Relaxed structures: amorphous SiO2/HfO2 with an oxide layer of 75% Y and 25% Ca

Each slab has the added oxide between SiO2 below and HfO2 above. Learned potentials melted, quenched and relaxed it. DFT then relaxed only its middle, for up to 12 steps.

A slab (Ca2Hf24O107Si24Y6), relaxed in r2SCAN:
163
Lattice="10.5 0 0 0 10.5 0 0 0 29" pbc="T T F"
O 7.549 8.555 5.16
O 9.002 6.321 5.341
O 10.416 8.448 5.297
O 5.518 10.246 5.504
O 6.22 2.295 5.692
Si 8.935 7.883 5.701
O 3.552 1.296 5.802
O 8.865 1.651 5.885
O 2.268 9.375 5.913
O 0.997 1.225 6.03
O 2.024 6.709 5.954
O 0.493 4.634 6.1
Si 5.123 1.172 6.182
O 8.237 4.099 6.151
Si 1.264 8.144 6.201
Si 6.49 9.203 6.239
Si 2.34 0.419 6.436
Si 7.66 2.62 6.404
Si 9.44 5.14 6.37
Si 1.809 5.321 6.82
Si 10.136 1.412 6.855
O 3.163 4.462 7.122
O 5.609 8.139 7.095
O 8.773 8.165 7.31
O 7.305 10.165 7.287
O 9.89 0.076 7.733
O 0.75 8.021 7.75
O 5.156 1.197 7.82
O 9.471 5.821 7.847
O 10.246 2.674 7.883
O 2.434 0.303 8.046
O 7.465 2.416 8.008
Si 8.641 9.618 8.012
O 1.423 5.681 8.373
O 5.323 3.706 8.52
Si 4.047 4.688 8.514
O 4.529 6.225 8.526
Si 0.167 6.698 8.546
Si 5.025 7.752 8.57
Si 6.013 2.256 8.717
O 3.753 8.69 8.987
Si 9.569 2.657 9.393
Si 2.987 10.044 9.374
O 8.335 9.399 9.562
O 6.2 7.823 9.668
O 3.234 4.314 9.842
O 10.191 7.123 10.04
O 9.23 1.365 10.131
O 9.566 4.072 10.084
O 6.211 1.812 10.219
O 4.021 0.418 10.266
O 1.817 9.584 10.386
Si 7.201 8.773 10.493
Si 5.387 0.703 11.04
O 6.266 9.857 11.248
O 2.415 2.365 11.347
Si 2.895 3.941 11.376
Si 9.643 7.546 11.538
O 8.018 7.918 11.597
O 1.602 4.758 11.947
Si 1.502 9.284 11.938
O 10.432 8.896 12.002
Y 9.875 4.313 12.195
O 4.136 4.33 12.361
O 5.18 1.366 12.496
O 0.003 2.107 12.523
Si 1.603 1.838 12.649
O 9.789 6.391 12.612
O 1.789 0.189 12.785
O 2.393 8.275 12.843
O 7.827 3.253 13.042
Ca 2.725 6.001 13.404
O 7.325 0.323 13.797
Hf 8.9 1.695 13.763
Si 5.757 0.777 13.9
O 2.211 2.523 13.948
Y 5.821 4.027 13.876
O 4.91 9.963 14.299
Ca 6.598 8.356 14.449
O 4.759 5.976 14.568
O 9.879 3.582 14.734
Y 2.782 9.715 14.71
O 5.455 1.998 14.95
O 10.325 0.807 15.066
O 7.322 4.586 15.59
O 8.102 2.056 15.672
Y 1.222 2.386 15.811
Si 8.619 3.621 15.792
O 2.953 0.902 16.074
O 2.496 8.063 16.114
O 7.89 8.818 16.151
O 2.68 4.958 16.324
Hf 4.077 6.624 16.344
O 5.384 8.101 16.262
Y 8.888 0.156 16.663
Hf 4.724 1.36 16.871
O 9.12 3.854 17.305
O 5.561 3.024 17.733
O 0.241 9.79 17.69
O 5.593 10.283 17.7
O 5.479 6.132 17.793
Hf 6.849 8.292 17.767
O 1.063 3.131 17.916
O 0.463 6.489 17.941
Hf 1.56 8.314 18.029
Y 7.169 4.693 18.052
Hf 1.854 4.96 18.148
O 3.032 6.786 18.368
O 8.038 6.761 18.414
O 9.045 1.387 18.527
O 3.69 1.43 18.656
O 8.138 9.493 18.776
O 2.869 9.323 19.08
Hf 10.005 2.974 19.268
O 3.373 4.516 19.424
Hf 9.675 6.31 19.526
Hf 4.581 10.137 19.503
Hf 9.853 10.183 19.518
Hf 4.669 2.934 19.556
Hf 4.56 6.287 19.568
O 8.673 4.532 19.677
O 5.54 8.221 19.741
O 0.311 8.246 19.91
O 5.854 4.721 20.009
O 0.653 4.832 19.963
O 0.501 1.298 20.09
O 5.756 1.273 20.125
O 4.59 3.009 21.66
O 9.843 3.012 21.651
O 4.592 6.506 21.66
O 9.843 6.505 21.65
O 4.596 10.006 21.658
O 9.846 10.004 21.65
O 1.873 10.001 21.849
O 1.87 3.001 21.852
O 7.117 3.005 21.855
O 1.87 6.5 21.854
O 7.119 6.503 21.856
O 7.12 10.004 21.851
Hf 0.76 1.25 22.134
Hf 6.008 1.253 22.144
Hf 0.757 4.751 22.137
Hf 6.005 4.755 22.145
Hf 0.76 8.25 22.135
Hf 6.008 8.254 22.144
Hf 3.341 3 23.244
Hf 8.595 3.004 23.238
Hf 3.342 6.5 23.244
Hf 8.596 6.502 23.239
Hf 3.343 10 23.242
Hf 8.597 10.002 23.236
O 4.638 1.254 23.616
O 9.89 1.256 23.604
O 4.636 4.755 23.619
O 9.889 4.756 23.611
O 4.638 8.253 23.615
O 9.89 8.252 23.607
O 2.196 1.249 23.666
O 7.451 1.253 23.665
O 2.195 4.748 23.667
O 7.448 4.753 23.669
O 2.196 8.252 23.666
O 7.45 8.255 23.666

A slab (Ca2Hf24O107Si24Y6), relaxed in r2SCAN:
163
Lattice="10.5 0 0 0 10.5 0 0 0 29" pbc="T T F"
O 5.884 4.93 5.282
O 6.747 2.186 5.368
O 7.482 9.965 5.434
O 4.007 6.961 5.567
O 6.456 7.503 5.58
O 4.28 2.982 5.731
O 2.08 8.963 5.774
O 2.395 1.121 5.85
Si 5.82 3.424 5.938
O 1.711 3.65 5.934
O 1.597 6.34 5.904
Si 5.43 6.338 6.01
Si 7.099 0.85 6.235
Si 7.484 8.54 6.246
Si 2.645 7.499 6.256
O 8.898 7.745 6.293
Si 2.865 2.581 6.371
O 9.919 5.189 6.354
Si 1.023 4.974 6.545
Si 1.762 10.338 6.605
O 0.201 0.15 6.934
O 5.765 0.5 7.134
Si 9.241 6.435 7.183
O 8.332 1.097 7.254
O 6.34 3.605 7.479
O 5.428 6.012 7.625
O 7.07 8.876 7.794
O 7.943 5.783 7.874
O 2.886 7.628 7.861
O 3.097 2.569 7.97
O 2.472 10.2 8.049
Si 9.657 0.679 8.065
O 1.308 4.886 8.147
Si 6.574 5.019 8.261
O 10.321 6.966 8.304
Si 6.027 9.979 8.385
Si 3.154 8.936 8.783
O 10.076 2.051 8.859
O 4.735 9.194 8.913
Si 0.546 5.831 9.241
O 9.377 10 9.163
O 6.666 0.48 9.432
Si 3.145 2.825 9.61
O 6.461 4.946 9.82
O 1.637 3.043 10.13
O 9.871 5.12 10.116
O 3.869 4.188 10.183
Si 0.367 2.065 10.292
O 2.663 8.679 10.291
O 1.546 6.364 10.357
O 3.84 1.617 10.485
Si 8.854 9.518 10.639
O 0.869 0.628 10.731
O 7.614 8.536 10.678
Si 6.816 0.955 10.924
O 6.652 2.544 10.963
Si 6.594 4.11 11.143
Si 2.445 7.367 11.238
O 8.294 0.489 11.395
O 9.951 2.878 11.407
O 3.853 6.552 11.502
Si 9.607 4.458 11.566
Si 3.865 4.889 11.686
O 9.988 9.075 11.707
O 5.656 0.248 11.808
O 7.978 4.588 11.845
Si 4.2 1.064 12.017
O 5.467 4.646 12.186
Ca 6.129 8.384 12.222
Hf 1.232 10.083 12.442
O 3.192 10.425 12.499
O 1.766 7.925 12.563
O 2.791 4.398 12.727
O 10.243 5.083 12.894
O 4.462 2.149 13.147
O 0.54 1.279 13.236
Ca 10.206 7.441 13.406
Y 8.956 0.603 13.693
Y 1.17 3.228 13.776
O 7.547 9.422 13.814
O 7.005 6.984 13.897
Y 7.164 4.816 14.033
O 7.883 2.582 14.147
O 0.251 9.497 14.293
Si 7.438 8.219 14.908
Y 4.483 2.684 15.223
O 2.342 2.436 15.432
O 5.522 4.614 15.425
O 10.297 3.054 15.541
O 8.948 7.831 15.477
O 9.045 0.596 15.907
O 8.226 4.863 15.858
Hf 8.31 2.528 16.071
O 6.409 8.538 16.089
O 6.247 1.942 16.34
Hf 10.342 9.384 16.305
O 0.754 7.463 16.555
Hf 9.708 6.052 16.944
Hf 0.938 2.476 17.078
Hf 6.335 5.108 17.223
O 1.086 0.283 17.288
O 2.375 3.606 17.695
O 7.929 6.653 17.701
O 5.24 6.536 17.833
O 7.581 3.424 17.857
O 10.108 4.25 17.87
Hf 5.783 8.472 18.005
O 5.484 0.015 18.203
O 5.049 3.858 18.204
O 9.594 9.261 18.295
Hf 6.02 1.94 18.416
O 9.848 1.855 18.546
O 3.821 8.547 18.454
Y 2.06 7.211 18.652
O 10.331 6.648 18.766
Hf 0.209 0.129 19.207
Hf 8.864 3.472 19.418
Hf 3.314 3.63 19.354
Hf 8.601 7.197 19.52
Y 3.578 10.459 19.463
O 4.393 1.923 19.589
O 7.039 8.527 19.64
O 1.789 1.649 19.714
O 1.591 9.115 19.743
O 7.423 1.969 19.835
O 2.327 5.346 19.798
O 7.915 5.301 19.86
O 0.221 0.1 21.392
O 5.472 0.097 21.394
O 0.217 3.587 21.402
O 5.468 3.587 21.396
O 0.22 7.086 21.392
O 5.471 7.087 21.39
O 2.746 0.09 21.583
O 7.996 0.094 21.59
O 2.742 3.586 21.596
O 7.993 3.591 21.599
O 2.742 7.084 21.58
O 7.993 7.092 21.587
Hf 1.626 1.837 21.882
Hf 6.878 1.841 21.884
Hf 1.625 5.335 21.881
Hf 6.878 5.34 21.879
Hf 1.63 8.838 21.869
Hf 6.88 8.842 21.877
Hf 4.212 0.087 22.973
Hf 9.465 0.091 22.977
Hf 4.213 3.585 22.979
Hf 9.461 3.59 22.985
Hf 4.21 7.085 22.969
Hf 9.462 7.09 22.974
O 5.501 5.339 23.345
O 0.253 8.842 23.336
O 5.501 8.838 23.341
O 0.254 1.837 23.356
O 3.062 1.833 23.408
O 5.502 1.839 23.353
O 8.314 1.84 23.413
O 0.252 5.342 23.353
O 3.063 5.34 23.405
O 8.312 5.345 23.407
O 3.063 8.835 23.394
O 8.314 8.841 23.405

A slab (Ca2Hf24O107Si24Y6), relaxed in r2SCAN:
163
Lattice="10.5 0 0 0 10.5 0 0 0 29" pbc="T T F"
O 0.84 8.941 5.219
O 9.098 7.178 5.461
O 5.346 7.885 5.538
O 3.725 9.862 5.482
O 8.989 4.465 5.723
O 6.382 10.398 5.673
O 1.665 0.791 5.786
O 8.192 1.866 5.878
O 4.191 5.452 5.914
O 6.791 5.821 5.939
Si 2.143 9.735 5.923
O 2.261 3.598 5.95
Si 9.937 8.491 5.998
Si 5.168 9.394 6.106
O 8.937 9.77 6.087
Si 8.383 5.905 6.208
Si 5.375 6.476 6.336
Si 7.77 0.373 6.386
Si 1.586 2.216 6.548
Si 9.028 3.075 6.575
Si 2.922 4.879 6.742
O 0.037 2.566 6.754
O 1.899 6.135 6.981
O 2.336 8.826 7.284
O 10.449 7.977 7.452
O 5.347 9.317 7.734
O 8.534 5.994 7.833
Si 1.474 7.513 7.761
O 2.355 1.893 7.934
O 5.153 6.781 7.933
O 7.542 0.557 7.982
O 8.458 3.424 8.073
O 3.437 4.273 8.173
Si 5.214 8.133 8.849
Si 8.52 4.809 8.943
Si 2.932 2.97 8.988
O 6.303 2.596 9.166
O 1.631 7.096 9.283
Si 7.245 1.29 9.376
O 9.91 4.8 9.787
O 3.938 8.172 9.844
O 1.74 3.662 9.893
O 6.476 8.251 9.88
O 3.977 2.287 10.01
O 8.673 1.595 10.099
O 7.366 4.978 10.058
Si 5.287 3.257 10.26
O 4.658 4.716 10.336
O 6.383 0.31 10.358
Y 2.861 5.944 10.538
Si 0.478 4.184 10.828
Si 6.477 9.365 11.077
O 0.386 0.534 11.207
O 2.843 10.201 11.233
Si 3.594 8.792 11.333
Si 9.624 1.528 11.399
Si 7.062 4.655 11.619
O 10.337 2.971 11.693
O 6.223 3.197 11.654
O 1.2 5.169 11.878
O 5.093 9.095 11.971
O 2.826 7.602 12.082
O 7.696 9.338 12.107
Si 1.703 0.406 12.182
O 6.136 5.728 12.367
O 8.44 4.653 12.458
O 8.759 1.226 12.71
O 2.217 1.819 12.786
Si 7.922 10.474 13.342
O 1.341 9.837 13.361
O 6.432 0.453 13.747
Ca 4.834 2.085 13.66
Y 1.184 7.433 13.824
Si 8.808 5.188 13.977
Si 5.857 5.556 13.975
O 9.549 6.649 14.011
Y 1.084 3.273 14.181
O 4.899 4.335 14.421
O 5.128 6.914 14.35
Y 5.132 9.155 14.451
O 8.774 9.756 14.453
O 3.804 0.382 14.725
O 9.678 4.072 14.703
O 7.344 5.474 14.713
O 1.736 5.319 14.926
O 3.045 8.283 14.979
Hf 2.053 10.208 15.295
Y 8.704 8.022 15.628
O 1.257 1.622 15.691
Y 3.534 6.26 15.714
O 0.592 8.581 15.662
O 6.549 8.555 15.935
Ca 0.515 5.136 17.173
O 9.832 7.046 17.334
O 2.171 10.1 17.421
O 4.776 6.46 17.497
O 2.14 6.809 17.529
O 10.267 3.087 17.552
O 4.776 3.241 17.624
O 10.096 10.189 17.583
O 4.89 10.324 17.573
O 7.34 3.22 17.718
O 7.285 6.671 17.713
Hf 0.682 1.375 17.782
Hf 0.789 8.437 17.839
O 7.36 10.33 17.777
Hf 6.148 8.56 17.9
Hf 6.092 1.491 18.122
Hf 6.13 4.928 18.093
Hf 8.876 3.263 19.11
Hf 3.411 6.658 19.128
Hf 8.75 6.728 19.149
Hf 3.5 10.192 19.065
O 2.148 1.62 19.234
O 9.833 5.055 19.167
O 4.573 8.42 19.221
Hf 8.779 10.216 19.202
Hf 3.563 3.281 19.27
O 9.886 1.445 19.424
O 9.911 8.45 19.415
O 4.657 1.443 19.534
O 2.221 4.846 19.471
O 4.737 4.989 19.546
O 2.096 8.505 19.56
O 7.354 8.492 19.595
O 7.366 1.502 19.672
O 7.375 4.959 19.66
O 3.258 3.219 21.282
O 8.507 3.23 21.274
O 3.26 6.725 21.281
O 8.51 6.716 21.274
O 3.256 10.221 21.282
O 8.504 10.218 21.273
O 0.732 3.223 21.468
O 5.98 3.223 21.469
O 0.735 6.724 21.473
O 5.983 6.722 21.467
O 0.73 10.223 21.468
O 5.979 10.223 21.469
Hf 1.849 1.473 21.764
Hf 7.096 1.473 21.757
Hf 1.852 4.973 21.765
Hf 7.103 4.972 21.759
Hf 1.851 8.474 21.766
Hf 7.099 8.473 21.756
Hf 4.518 3.221 22.864
Hf 9.765 3.222 22.858
Hf 4.52 6.721 22.862
Hf 9.764 6.72 22.86
Hf 4.514 10.221 22.865
Hf 9.763 10.221 22.857
O 3.223 1.471 23.236
O 8.473 1.474 23.222
O 3.229 4.974 23.234
O 8.476 4.974 23.235
O 3.226 8.474 23.238
O 8.474 8.47 23.226
O 0.413 1.472 23.286
O 5.666 1.472 23.289
O 0.417 4.97 23.288
O 5.67 4.971 23.287
O 0.415 8.474 23.29
O 5.668 8.471 23.285

A slab (Ca2Hf24O107Si24Y6), relaxed in r2SCAN:
163
Lattice="10.5 0 0 0 10.5 0 0 0 29" pbc="T T F"
O 9.739 0.756 5.138
O 1.187 9.284 5.267
O 8.251 6.157 5.549
O 9.006 8.667 5.465
O 8.738 3.546 5.564
Si 10.173 9.781 5.724
O 2.245 6.961 5.924
O 3.973 8.956 5.867
O 6.047 0.08 5.982
Si 9.345 2.083 6.048
O 5.645 2.652 6.074
O 3.972 4.904 6.073
O 6.487 8.022 6.136
Si 2.411 8.58 6.139
Si 8.047 7.609 6.262
Si 8.325 4.835 6.486
Si 5.438 9.182 6.542
O 3.032 2.526 6.592
O 0.265 2.458 6.714
Si 4.377 3.445 6.706
Si 6.451 1.424 6.786
O 8.058 1.578 6.908
Si 2.793 5.747 6.853
Si 1.647 2.975 7.347
O 1.712 4.614 7.324
O 6.914 4.845 7.333
O 10.213 9.863 7.345
O 9.506 5.06 7.599
O 2.159 9.079 7.675
O 8.411 7.379 7.871
O 3.34 6.514 8.165
O 5.422 9.258 8.185
O 5.941 1.275 8.319
O 4.755 3.789 8.266
O 0.404 7.352 8.268
Si 0.667 8.96 8.289
Si 9.608 6.411 8.497
Si 6.05 4.673 8.714
O 1.731 2.239 8.776
Si 5.301 0.074 9.183
O 5.432 5.958 9.522
O 3.807 0.583 9.656
Si 3.821 6.424 9.677
O 7.144 4.224 9.836
O 0.505 9.251 9.84
Si 2.535 1.572 10.042
O 9.249 5.948 9.999
O 2.833 5.261 10.213
O 6.353 10.238 10.377
O 4.031 7.683 10.611
Si 8.218 4.971 10.826
O 1.375 0.824 10.883
O 3.089 2.769 10.998
O 9.103 10.487 10.997
Si 0.212 10.204 11.109
Si 2.52 4.238 11.411
O 8.925 3.71 11.543
Si 7.542 10.479 11.524
Y 5.942 7.494 11.613
O 0.946 4.192 11.745
O 7.593 5.942 11.983
O 7.241 9.123 12.415
O 7.245 1.218 12.463
Si 10.222 3.477 12.533
O 0.59 9.502 12.549
O 3.271 4.843 12.689
O 10.434 1.942 12.844
O 2.219 7.389 13.164
O 4.862 6.798 13.313
Si 3.334 6.25 13.529
O 10.142 7.139 13.534
Si 0.853 8.194 13.605
O 9.741 4.275 13.902
Y 7.444 2.746 14.056
Hf 8.521 6.062 14.121
Y 0.756 0.824 14.508
Y 6.987 10.004 14.494
O 6.885 4.906 14.614
O 5.849 1.492 14.696
O 8.764 1.041 14.806
O 2.062 2.508 14.869
O 7.743 7.765 14.917
O 0.956 9.013 15.01
O 3.232 5.769 15.056
O 5.133 8.774 15.123
Y 3.99 2.024 15.607
Ca 1.2 4.458 15.616
Y 5.43 6.447 15.608
O 3.019 0.01 15.75
O 9.089 5.931 16.12
Si 4.26 9.543 16.213
O 7.886 9.809 16.625
O 0.283 0.409 16.844
Hf 8.924 1.241 16.769
O 10.153 2.927 16.868
Hf 8.609 7.872 16.864
O 7.566 2.729 16.957
O 5.228 10.468 17.109
O 3.441 8.509 17.182
O 6.728 7.269 17.361
Hf 1.579 9.499 17.361
O 4.17 6.005 17.466
O 3.968 2.902 17.557
O 0.116 8.056 17.554
Hf 9.134 4.528 17.671
O 0.612 5.175 17.784
O 7.17 4.73 18.374
Hf 6.779 9.933 18.48
O 2.344 0.496 18.589
O 8.263 0.866 18.697
Ca 0.552 2.08 18.907
Hf 3.862 4.609 18.851
Hf 7.143 2.658 18.998
O 9.131 6.169 19.049
Hf 3.842 7.475 18.994
O 8.193 8.525 18.979
Hf 0.603 6.719 19.055
Hf 3.857 1.627 19.16
Hf 7.069 6.57 19.242
O 5.77 0.989 19.327
O 1.956 8.469 19.347
O 9.041 3.35 19.5
O 2.46 5.979 19.453
O 5.474 8.663 19.52
O 2.376 3.226 19.558
O 5.307 3.381 19.651
O 5.198 6.014 19.696
O 0.241 2.138 21.194
O 3.766 2.139 21.196
O 7.254 2.136 21.2
O 0.256 7.388 21.192
O 3.776 7.39 21.189
O 7.266 7.387 21.195
O 0.258 4.664 21.392
O 3.764 4.665 21.393
O 7.26 4.666 21.398
O 0.257 9.916 21.385
O 3.761 9.917 21.383
O 7.26 9.917 21.392
Hf 2.008 3.557 21.677
Hf 5.511 3.552 21.686
Hf 9.006 3.551 21.683
Hf 2.01 8.807 21.669
Hf 5.512 8.803 21.673
Hf 9.008 8.802 21.676
Hf 0.253 0.889 22.777
Hf 3.758 0.888 22.778
Hf 7.256 0.889 22.785
Hf 0.262 6.141 22.778
Hf 3.767 6.143 22.777
Hf 7.264 6.143 22.784
O 2 2.188 23.144
O 2.017 7.441 23.141
O 5.505 2.186 23.162
O 8.999 2.186 23.16
O 2.013 5.001 23.201
O 5.511 4.997 23.209
O 9.015 4.995 23.207
O 5.517 7.439 23.153
O 9.012 7.438 23.155
O 2.007 10.248 23.195
O 5.503 10.243 23.201
O 9.008 10.243 23.203

A slab (Ca2Hf24O107Si24Y6), relaxed in r2SCAN:
163
Lattice="10.5 0 0 0 10.5 0 0 0 29" pbc="T T F"
O 8.508 2.124 5.334
O 8 7.351 5.345
O 0.157 7.94 5.302
O 2.84 7.321 5.385
O 0.565 1.267 5.489
O 5.411 6.386 5.549
O 2.162 9.77 5.499
O 5.884 2.443 5.574
O 3.276 1.653 5.705
O 7.429 4.682 5.703
O 9.048 9.944 5.7
Si 1.643 8.293 5.882
Si 9.534 1 5.967
Si 7.337 3.072 6.008
Si 6.974 6.236 6.021
Si 9.2 8.319 5.951
Si 1.981 0.748 6.114
Si 3.934 6.487 6.244
Si 4.66 1.943 6.524
O 3.195 5.057 6.469
O 4.979 0.571 7.339
O 1.437 8.235 7.479
O 9.583 1.3 7.571
O 7.467 2.858 7.616
O 4.41 3.12 7.613
O 7.012 6.582 7.622
O 9.196 7.953 7.554
O 4.149 7.168 7.685
O 1.915 0.639 7.76
Si 3.121 4.091 7.757
O 1.792 3.168 7.889
O 7.395 0.229 8.186
Si 8.22 1.629 8.374
Si 5.835 0.018 8.592
Si 8.152 7.243 8.582
Si 1.863 1.843 8.851
O 1.161 6.065 8.871
Si 1.545 7.602 8.962
Si 4.476 7.674 9.146
O 5.244 9.137 9.128
O 3.361 4.719 9.258
O 8.828 5.939 9.315
Y 10.472 4.41 9.406
O 3.161 1.486 9.7
O 2.979 7.927 9.737
O 5.677 1.108 9.847
O 0.631 2.222 9.753
O 7.763 8.277 9.777
O 8.464 2.169 9.881
O 5.431 6.717 9.935
O 0.539 8.438 9.957
Si 4.389 1.656 10.696
Si 3.214 4.549 10.875
O 4.226 3.234 11.194
O 1.596 4.451 11.187
Si 8.427 2.768 11.411
Si 7.83 8.173 11.381
Si 0.125 8.75 11.439
Y 5.948 5.438 11.508
O 9.863 3.542 11.631
O 7.22 3.748 11.618
O 10.088 10.264 11.614
O 3.841 5.61 11.868
O 9.337 7.825 11.927
O 7.537 9.73 11.868
O 4.28 0.767 12.018
O 6.78 7.321 12.213
Ca 5.175 9.244 12.174
O 8.407 1.597 12.537
Si 0.581 4.261 12.502
Si 8.79 0.052 12.559
O 1.163 8.393 12.648
O 10.396 5.569 13.059
O 1.489 3.504 13.615
Ca 3.166 1.691 13.72
O 3.38 9.16 13.79
O 1.382 0.277 13.946
Si 1.765 9.222 13.919
O 9.051 9.985 14.06
Y 9.873 7.146 14.332
O 5.833 9.771 14.298
Si 4.432 9.48 15.068
O 1.022 8.56 15.243
O 3.766 3.239 15.259
Y 0.001 0.407 15.632
Hf 2.028 4.05 15.568
O 0.932 5.823 15.577
O 8.144 7.684 15.604
Y 7.454 10.015 15.727
O 4.008 0.36 15.802
O 4.456 8.04 15.755
O 8.585 1.49 15.947
O 0.885 2.412 15.988
O 3.078 5.878 17.121
Hf 1.341 7.032 17.117
O 9.281 9.512 17.136
Y 4.549 2.242 17.153
O 6.335 3.617 17.335
O 6.29 6.307 17.424
O 6.267 8.895 17.471
Hf 8.015 2.528 17.572
O 2.54 3.363 17.601
O 9.709 3.864 17.569
O 9.851 6.805 17.627
Hf 4.596 7.406 17.635
Hf 7.947 7.525 17.592
O 2.699 8.468 17.629
O 6.663 0.989 17.728
O 1.232 0.479 18.05
Hf 0.689 2.449 18.008
O 9.451 1.435 18.677
O 4.229 0.667 18.753
O 1.229 6.034 18.94
Hf 2.921 4.832 19.028
Hf 6.26 4.881 18.983
Hf 2.693 9.87 18.999
Hf 9.798 10.006 18.988
Hf 6.014 10.134 19.034
Hf 9.795 5.217 19.065
O 4.511 6.064 19.249
O 7.997 6.124 19.208
O 4.547 3.53 19.443
O 7.992 9.035 19.427
O 7.887 3.547 19.495
O 4.516 8.731 19.451
O 0.966 3.608 19.594
O 0.903 8.898 19.555
O 2.73 4.764 21.157
O 6.227 4.771 21.154
O 9.729 4.765 21.152
O 2.731 10.012 21.156
O 6.228 10.019 21.152
O 9.725 10.015 21.153
O 2.728 2.235 21.348
O 6.227 2.243 21.347
O 9.729 2.238 21.349
O 2.728 7.485 21.35
O 9.728 7.487 21.343
O 6.228 7.492 21.353
Hf 0.979 3.352 21.638
Hf 4.477 3.355 21.638
Hf 7.978 3.356 21.635
Hf 0.978 8.601 21.635
Hf 4.476 8.604 21.64
Hf 7.979 8.606 21.636
Hf 2.727 0.765 22.74
Hf 6.227 0.769 22.737
Hf 9.726 0.767 22.738
Hf 2.727 6.015 22.741
Hf 6.227 6.019 22.741
Hf 9.727 6.018 22.735
O 0.978 4.722 23.109
O 4.479 4.723 23.113
O 7.978 4.724 23.109
O 0.976 9.971 23.107
O 4.479 9.973 23.113
O 7.978 9.974 23.111
O 0.977 1.913 23.167
O 4.477 1.915 23.164
O 7.976 1.916 23.162
O 0.975 7.164 23.164
O 4.476 7.165 23.168
O 7.981 7.166 23.163

A slab (Ca2Hf24O107Si24Y6), relaxed in r2SCAN:
163
Lattice="10.5 0 0 0 10.5 0 0 0 29" pbc="T T F"
O 2.934 7.616 5.011
O 2.021 5.082 5.164
O 2.283 10.496 5.379
O 10.009 3.853 5.53
O 4.697 5.555 5.569
Si 3.159 6.142 5.695
O 1.854 2.555 5.784
O 7.084 4.106 5.785
Si 2.674 8.983 5.893
Si 1.091 3.98 5.963
O 6.705 0.15 6.143
O 9.384 10.019 6.34
Si 2.622 1.268 6.363
O 4.266 1.364 6.351
Si 8.585 3.684 6.376
Si 6.032 5.204 6.459
O 4.204 9.258 6.47
Si 5.177 0.056 6.75
O 8.49 2.088 6.72
O 6.965 6.523 6.712
O 1.292 8.655 6.724
Si 8.154 0.487 6.871
O 9.471 7.399 6.943
Si 10.236 8.835 7.136
O 2.877 6.383 7.282
O 1.141 4.42 7.529
O 8.774 4.814 7.557
Si 8.352 6.4 7.575
O 2.164 1.002 7.923
O 5.543 4.683 7.933
Si 2.068 5.465 8.345
O 5.476 10.496 8.313
O 8.065 0.122 8.449
O 10.206 9.215 8.716
O 3.9 2.675 8.881
O 10.015 2.046 9.13
O 7.979 6.756 9.1
Si 4.615 4.111 9.162
Si 2.912 1.456 9.319
O 1.142 6.452 9.312
O 3.301 5.101 9.36
Si 8.626 1.249 9.491
O 7.562 2.354 9.831
Si 5.021 9.894 9.772
O 0.883 4.121 10.021
O 4.705 8.363 9.993
O 3.703 0.304 10.101
Si 9.984 9.344 10.297
O 1.782 1.81 10.426
Si 0.401 2.635 10.358
O 5.364 4.188 10.55
Si 0.625 5.591 10.619
O 9.222 0.251 10.691
Si 8.355 6.743 10.662
O 6.176 10.415 10.844
O 9.491 5.564 10.899
O 9.106 8.143 10.928
O 0.901 9.447 11.088
Ca 3.58 6.94 11.154
Y 7.206 3.672 11.4
O 7.125 6.219 11.581
O 10.099 2.739 11.778
O 1.419 5.881 11.952
Si 6.761 0.282 12.274
O 7.305 1.78 12.533
Si 1.459 9.421 12.617
O 3.059 9.176 12.652
O 8.044 9.877 12.779
Y 9.568 1.137 13.204
Ca 10.182 4.597 13.345
O 0.601 8.257 13.31
O 1.255 0.302 13.491
O 5.118 4.787 13.5
O 8.887 6.654 13.486
O 5.706 10.429 13.503
O 3.949 2.161 13.619
O 7.867 4.199 13.647
Hf 6.884 6.008 13.665
Hf 3.765 0.164 13.88
O 6.195 7.865 14.117
Si 10.058 7.454 14.207
Si 4.333 3.595 14.294
Hf 7.457 9.379 14.657
O 10.057 2.722 14.757
O 2.903 4.056 15.032
O 8.112 0.766 15.096
O 0.371 6.363 15.103
O 3.185 7.199 15.076
O 9.333 8.616 15.135
Y 7.655 2.87 15.427
O 5.329 3.25 15.609
O 6.903 6.08 15.748
O 3.812 9.944 15.674
Hf 2.247 5.869 15.987
Y 5.017 7.54 16.13
Y 1.116 2.283 16.207
O 6.611 9.321 16.498
O 3.185 1.705 16.93
O 4.004 5.609 17.061
Y 10.369 8.314 17.133
Hf 4.037 3.595 17.221
O 8.009 4.385 17.245
Si 7.575 5.989 17.237
O 1.931 3.908 17.453
O 8.845 6.904 17.516
O 1.409 6.81 17.605
O 7.337 1.852 17.697
Hf 3.364 10.316 17.695
O 1.413 10.102 17.85
O 10.301 2.526 17.928
Hf 7.42 10.374 17.92
O 4.361 8.502 18.027
O 9.304 10.047 18.015
O 6.336 6.45 18.212
Hf 8.517 3.122 18.738
O 4.875 3.334 18.932
Hf 1.083 3.42 19.326
O 4.14 0.465 19.465
Hf 0.986 6.586 19.521
Hf 5.025 7.264 19.517
O 0.132 8.372 19.479
O 6.632 9.409 19.474
O 10.079 4.742 19.602
Hf 0.157 10.405 19.603
O 2.277 4.949 19.822
O 1.566 1.492 19.904
O 9.052 1.398 19.952
O 2.922 7.629 20.001
O 7.439 4.112 20.122
Hf 5.527 3.635 20.741
O 4.669 5.548 20.775
Hf 5.498 10.37 20.829
O 6.333 1.751 21.091
O 7.031 6.773 21.147
O 5.009 8.19 21.404
O 1.482 9.998 21.402
O 1.117 3.354 21.527
O 1.336 6.614 21.542
O 9.493 9.973 21.526
Hf 2.693 1.362 21.664
Hf 8.299 1.219 21.816
O 3.742 3.18 21.817
Hf 2.636 4.975 21.841
Hf 8.332 5.042 21.782
O 9.379 6.832 21.78
Hf 2.924 8.399 21.851
O 8.988 3.138 22.021
O 3.92 10.323 22.089
Hf 7.995 8.342 22.187
O 6.992 10.135 22.185
O 6.423 4.555 22.561
Hf 5.55 6.419 22.64
O 3.554 6.565 22.902
Hf 0.3 10.072 23.115
Hf 0.124 3.187 23.221
Hf 0.239 6.725 23.241
O 1.512 1.404 23.327
O 9.508 1.222 23.509
O 1.593 8.45 23.481
O 1.505 4.829 23.55
O 9.529 5.013 23.562
O 6.825 7.545 23.592
O 9.566 8.482 23.666
